Relaxed point defects in WB3 (R-3m)

Each is one defect in a periodic cell, named by the atoms that it adds and removes. Nearby atoms may have rearranged, and its site needn't be the most stable one. Unless it was free, the lattice is the bulk crystal's, which may come from another functional.

Y in place of one B atom (B71W24Y), relaxed in r2SCAN:
96
Lattice="0 0 -9.3782 5.1966 9.0009 0 5.1966 -9.0009 0" pbc="T T T"
B 4.324 -4.514 -9.351
B 6.036 -4.484 -9.356
B 1.731 -2.97 -9.352
B 3.472 -3.01 -9.36
B 6.92 -3 -9.358
B 8.65 -3 -9.362
B 4.332 -1.535 -9.351
B 6.073 -1.521 -9.358
B 9.5 -1.512 -9.359
B 6.933 -0.02 -9.359
B 8.64 -0.02 -9.358
B 6.094 1.493 -9.357
B 9.466 1.491 -9.364
B 6.915 2.993 -9.356
B 8.64 2.99 -9.358
B 4.343 4.516 -9.366
B 6.054 4.504 -9.368
B 4.383 1.497 -9.259
B 3.512 3.019 -9.256
B 5.954 -7.442 -9.216
B 6.877 -5.98 -9.247
B 3.479 -0.08 -9.249
W 7.79 -4.485 -7.78
W 5.199 -3.01 -7.79
W 5.216 -0.02 -7.781
W 10.357 -0.001 -7.806
W 2.61 1.5 -7.754
W 7.782 1.486 -7.796
W 7.782 4.495 -7.81
W 5.199 6.012 -7.809
B 6.042 -7.511 -6.254
B 1.728 -0.035 -6.289
B 6.063 7.495 -6.251
B 4.337 -7.511 -6.237
B 6.911 -6.004 -6.232
B 4.319 -4.519 -6.247
B 6.063 -4.519 -6.231
B 3.451 -3.016 -6.245
B 6.937 -3.011 -6.223
B 8.653 -3.007 -6.228
B 4.327 -1.512 -6.23
B 6.067 -1.509 -6.222
B 3.468 -0.03 -6.242
B 6.93 -0.025 -6.223
B 8.668 -0.022 -6.24
B 4.347 1.482 -6.233
B 6.056 1.483 -6.228
B 3.467 2.991 -6.244
B 6.92 2.997 -6.244
B 8.659 2.995 -6.25
B 4.322 4.483 -6.24
B 6.061 4.483 -6.248
B 6.928 5.985 -6.249
B 4.328 7.494 -6.235
W 5.169 -6.005 -4.684
W 5.191 -3.021 -4.676
W 2.591 -1.537 -4.699
W 7.797 -1.514 -4.668
W 2.584 1.477 -4.712
W 7.795 1.488 -4.678
W 5.21 2.992 -4.685
W 5.189 5.982 -4.678
B 6.001 -7.549 -3.206
B 6.91 -5.983 -3.189
B 1.68 -0.063 -3.191
B 3.499 -0.056 -3.205
B 4.364 1.457 -3.193
B 3.454 3.017 -3.187
B 4.312 -4.508 -3.108
B 6.044 -4.496 -3.103
B 3.458 -3.026 -3.112
B 6.922 -3.023 -3.111
B 4.352 -1.54 -3.111
B 6.059 -1.519 -3.116
B 6.928 -0.011 -3.11
B 8.661 -0.013 -3.105
B 6.085 1.48 -3.105
B 9.491 1.483 -3.102
B 6.932 2.991 -3.107
B 8.642 2.992 -3.109
B 4.329 4.503 -3.106
B 6.066 4.489 -3.113
B 3.462 5.979 -3.107
B 6.917 5.968 -3.115
B 6.037 7.45 -3.092
B 4.331 7.476 -3.112
W 5.219 -0.033 -1.556
W 5.164 -6.007 -1.52
W 7.783 -4.506 -1.542
W 2.621 -1.551 -1.547
W 7.784 -1.517 -1.537
W 10.355 -0.033 -1.536
Y 2.561 1.418 -1.482
W 5.207 2.995 -1.526
W 7.788 4.496 -1.549
B 6.033 7.471 -0.04
